Relaxed surfaces of CaZn2N2 (P-3m1)

Miller indices refer to the conventional cell with roughly a = 3.5 Å, c = 6.0 Å. A slab's termination, or an adsorbate's site, needn't be the most stable one. Unless it was free, the lattice is the bulk crystal's, which may come from another functional.

A (0001) slab (3 Ca, 6 N and 6 Zn atoms), relaxed in r2SCAN:
15
Lattice="3.4402 0 0 -1.7201 2.9793 0 0 0 31.2992" pbc="T T F"
Zn 0 1.986 7.574
N 1.72 0.993 8.087
Ca 0 0 9.675
N 0 1.986 11.236
Zn 1.72 0.993 11.835
Zn 0 1.986 13.489
N 1.72 0.993 14.09
Ca 0 0 15.65
N 0 1.986 17.21
Zn 1.72 0.993 17.81
Zn 0 1.986 19.464
N 1.72 0.993 20.063
Ca 0 0 21.625
N 0 1.986 23.213
Zn 1.72 0.993 23.725

A (01-11) slab (6 Ca, 12 N and 12 Zn atoms), relaxed in r2SCAN:
30
Lattice="3.4402 0 0 -1.7201 6.6787 0 0 0 29.9782" pbc="T T F"
Zn 1.72 3.861 7.806
N 0 4.881 8.084
Ca 0 0.083 8.173
N 1.72 1.884 8.531
Zn 0 2.737 9.234
Zn 0 5.217 10.125
N 1.72 6.171 10.76
Ca 1.72 1.301 11.01
N 0 3.173 11.22
Zn 1.72 4.157 11.787
Zn 1.72 6.502 12.844
N 1.72 0.81 13.457
Ca 0 2.665 13.65
N 1.72 4.51 13.847
Zn 0 5.479 14.478
Zn 1.72 1.166 15.5
N 0 2.135 16.131
Ca 1.72 3.981 16.328
N 0 5.835 16.521
Zn 0 0.143 17.135
Zn 0 2.488 18.191
N 1.72 3.472 18.758
Ca 0 5.344 18.968
N 0 0.474 19.218
Zn 1.72 1.428 19.853
Zn 1.72 3.908 20.744
N 0 4.761 21.447
Ca 1.72 6.563 21.805
N 1.72 1.765 21.894
Zn 0 2.785 22.172

A (10-11) slab (6 Ca, 12 N and 12 Zn atoms), relaxed in r2SCAN:
30
Lattice="3.4402 0 0 1.7201 6.6787 0 0 0 30.514" pbc="T T F"
Zn 3.44 1.186 6.933
N 1.72 1.093 7.401
Zn 1.72 2.577 8.775
Ca 3.44 5.754 8.828
N 3.44 3.25 9.573
N 1.72 6.301 10.286
Zn 3.44 1.613 10.938
Ca 1.72 4.062 11.26
Zn 3.44 6.44 11.504
N 1.72 1.752 12.263
N 3.44 4.952 12.901
Ca 3.44 2.644 13.841
Zn 1.72 0.318 13.918
Zn 1.72 5.035 14.021
N 3.44 0.434 15.003
N 1.72 3.62 15.511
Zn 1.72 5.698 16.493
Zn 3.44 3.736 16.596
Ca 1.72 1.41 16.673
N 3.44 5.781 17.613
N 3.44 2.302 18.251
Zn 3.44 4.293 19.01
Ca 1.72 6.671 19.254
Zn 1.72 2.441 19.576
N 1.72 4.432 20.228
N 1.72 0.805 20.941
Zn 3.44 1.477 21.739
Ca 3.44 4.979 21.686
N 3.44 2.961 23.113
Zn 1.72 2.868 23.581
